Relaxed structures from a DFT study of the fcc Ir(111) / 4 atomic planes of rock-salt TaN(001) / fcc Ir(111) junction

They can include metastable forms and reference structures, such as a clean host or a free molecule. Learned potentials proposed many of the starting structures, and made any amorphous part.

One of the parted halves (Ir75N40Ta40), relaxed in r2SCAN with the first 30 atoms held:
155
Lattice="9.8122 0 0 0.2514 9.8073 0 0 0 43" pbc="T T F"
Ir 8.279 0.418 6.5
Ir 1.1 1.072 6.5
Ir 3.734 1.726 6.5
Ir 6.367 2.38 6.5
Ir 9 3.034 6.5
Ir 1.821 3.688 6.5
Ir 4.455 4.341 6.5
Ir 7.088 4.995 6.5
Ir 9.721 5.649 6.5
Ir 2.543 6.303 6.5
Ir 5.176 6.957 6.5
Ir 7.809 7.61 6.5
Ir 0.63 8.264 6.5
Ir 3.264 8.918 6.5
Ir 5.897 9.572 6.5
Ir 4.134 0.204 8.719
Ir 6.767 0.858 8.719
Ir 9.401 1.512 8.719
Ir 2.222 2.165 8.719
Ir 4.855 2.819 8.719
Ir 7.489 3.473 8.719
Ir 0.31 4.127 8.719
Ir 2.943 4.781 8.719
Ir 5.576 5.435 8.719
Ir 8.21 6.088 8.719
Ir 1.031 6.742 8.719
Ir 3.664 7.396 8.719
Ir 6.298 8.05 8.719
Ir 8.931 8.704 8.719
Ir 1.752 9.357 8.719
Ir 2.626 0.644 10.902
Ir 5.264 1.302 10.908
Ir 7.882 1.949 10.933
Ir 0.707 2.609 10.901
Ir 3.35 3.26 10.911
Ir 5.978 3.917 10.916
Ir 8.602 4.565 10.935
Ir 1.424 5.22 10.887
Ir 4.071 5.876 10.915
Ir 6.697 6.527 10.918
Ir 9.326 7.185 10.927
Ir 2.153 7.832 10.895
Ir 4.792 8.494 10.91
Ir 7.414 9.142 10.927
Ir 10.047 9.8 10.913
Ir 1.117 1.096 13.108
Ir 3.75 1.721 13.105
Ir 6.382 2.387 13.141
Ir 9.019 3.035 13.134
Ir 1.821 3.716 13.116
Ir 4.458 4.341 13.137
Ir 7.101 5.007 13.148
Ir 9.744 5.656 13.116
Ir 2.534 6.301 13.112
Ir 5.181 6.959 13.13
Ir 0.647 8.284 13.11
Ir 3.266 8.917 13.103
Ir 5.909 9.576 13.137
Ir 8.307 0.43 13.152
Ir 7.827 7.626 13.154
Ir 2.264 2.211 15.29
Ir 3.64 7.394 15.3
Ir 4.15 0.166 15.41
Ir 6.733 0.816 15.408
Ir 4.919 2.772 15.4
Ir 7.481 3.461 15.417
Ir 0.28 4.188 15.392
Ir 5.659 5.379 15.406
Ir 8.221 6.119 15.407
Ir 1.021 6.804 15.394
Ir 8.957 8.75 15.4
Ir 1.771 9.418 15.371
Ir 9.419 1.573 15.459
Ir 2.938 4.8 15.477
Ir 6.271 7.981 15.46
Ta 1.79 1.651 17.632
Ta 5.95 3.87 17.648
Ta 9.87 5.697 17.63
Ta 1.062 8.532 17.646
Ta 8.048 9.708 17.624
Ta 4.953 1.024 17.662
Ta 8.827 2.856 17.66
Ta 6.98 6.739 17.667
Ta 4.176 7.894 17.658
Ta 3.022 4.787 17.838
N 9.743 0.751 18.277
N 6.868 1.895 18.256
N 3.973 2.863 18.279
N 1.006 3.703 18.256
N 7.936 4.803 18.25
N 4.956 5.838 18.254
N 2.11 6.735 18.277
N 8.915 7.662 18.259
N 6.114 8.839 18.277
N 3.071 9.658 18.28
N 4.808 0.842 20.247
N 8.779 2.776 20.18
N 5.988 3.87 20.178
N 0.151 5.776 20.224
N 6.911 6.726 20.194
N 4.131 7.789 20.228
N 1.07 8.644 20.234
N 8.1 9.721 20.239
N 2.013 1.873 20.268
N 2.944 4.743 20.279
Ta 0.03 0.862 20.38
Ta 6.8 1.838 20.372
Ta 4.042 2.857 20.385
Ta 0.924 3.741 20.374
Ta 7.969 4.813 20.367
Ta 4.92 5.767 20.374
Ta 2.169 6.789 20.383
Ta 8.89 7.677 20.377
Ta 6.131 8.767 20.378
Ta 3.029 9.653 20.375
N 3.127 0.016 22.534
N 9.53 0.734 22.531
Ta 5.005 0.921 22.515
Ta 1.814 1.786 22.517
N 7.098 1.976 22.526
N 3.696 2.692 22.536
Ta 8.979 2.881 22.461
Ta 5.788 3.755 22.464
N 1.257 3.933 22.53
N 7.668 4.658 22.523
Ta 3.141 4.838 22.516
Ta 9.764 5.708 22.506
N 5.239 5.9 22.528
N 1.829 6.614 22.534
Ta 7.117 6.803 22.474
Ta 3.929 7.681 22.491
N 9.209 7.856 22.533
N 5.811 8.578 22.537
Ta 1.28 8.756 22.5
Ta 7.901 9.636 22.491
Ta 0.043 0.905 24.529
Ta 6.762 1.803 24.522
Ta 3.964 2.838 24.54
Ta 0.991 3.787 24.535
Ta 8.007 4.832 24.516
Ta 4.902 5.723 24.526
Ta 2.122 6.769 24.537
Ta 8.905 7.717 24.532
Ta 6.123 8.729 24.533
Ta 3.08 9.66 24.537
N 8.819 2.819 24.797
N 5.946 3.815 24.796
N 9.94 5.8 24.85
N 6.948 6.716 24.812
N 4.095 7.739 24.837
N 1.11 8.697 24.843
N 8.076 9.726 24.836
N 4.825 0.829 24.856
N 1.988 1.859 24.878
N 2.962 4.764 24.879

One of the parted halves (Ir75), relaxed in r2SCAN with the first 30 atoms held:
75
Lattice="9.8122 0 0 0.2514 9.8073 0 0 0 43" pbc="T T F"
Ir 7.385 0.582 34.128
Ir 0.206 1.235 34.128
Ir 2.839 1.889 34.128
Ir 5.473 2.543 34.128
Ir 8.106 3.197 34.128
Ir 0.927 3.851 34.128
Ir 3.561 4.504 34.128
Ir 6.194 5.158 34.128
Ir 8.827 5.812 34.128
Ir 1.648 6.466 34.128
Ir 4.282 7.12 34.128
Ir 6.915 7.774 34.128
Ir 9.548 8.427 34.128
Ir 2.37 9.081 34.128
Ir 5.003 9.735 34.128
Ir 8.897 0.142 36.347
Ir 1.718 0.796 36.347
Ir 4.351 1.45 36.347
Ir 6.984 2.104 36.347
Ir 9.618 2.757 36.347
Ir 2.439 3.411 36.347
Ir 5.072 4.065 36.347
Ir 7.706 4.719 36.347
Ir 0.527 5.373 36.347
Ir 3.16 6.027 36.347
Ir 5.793 6.68 36.347
Ir 8.427 7.334 36.347
Ir 1.248 7.988 36.347
Ir 3.881 8.642 36.347
Ir 6.515 9.296 36.347
Ir 7.402 0.586 27.535
Ir 0.224 1.24 27.535
Ir 2.857 1.893 27.535
Ir 5.49 2.548 27.535
Ir 8.124 3.202 27.535
Ir 0.945 3.855 27.535
Ir 3.578 4.509 27.535
Ir 6.212 5.163 27.535
Ir 8.846 5.816 27.535
Ir 1.666 6.471 27.535
Ir 4.3 7.124 27.535
Ir 6.933 7.778 27.535
Ir 9.566 8.432 27.535
Ir 2.388 9.086 27.535
Ir 5.021 9.739 27.535
Ir 8.911 0.148 29.705
Ir 1.732 0.801 29.706
Ir 4.366 1.456 29.705
Ir 6.999 2.109 29.704
Ir 9.631 2.763 29.705
Ir 2.453 3.416 29.705
Ir 5.086 4.071 29.705
Ir 7.72 4.725 29.705
Ir 0.541 5.378 29.705
Ir 3.174 6.032 29.705
Ir 5.808 6.686 29.706
Ir 8.441 7.34 29.705
Ir 1.262 7.994 29.705
Ir 3.895 8.647 29.705
Ir 6.529 9.301 29.705
Ir 3.242 0.364 31.922
Ir 5.875 1.018 31.922
Ir 8.508 1.672 31.922
Ir 1.33 2.325 31.921
Ir 3.963 2.979 31.922
Ir 6.596 3.633 31.921
Ir 9.23 4.287 31.922
Ir 2.051 4.94 31.921
Ir 4.684 5.596 31.922
Ir 7.318 6.248 31.922
Ir 9.951 6.902 31.922
Ir 2.772 7.556 31.922
Ir 5.406 8.21 31.922
Ir 8.039 8.864 31.922
Ir 0.86 9.518 31.922
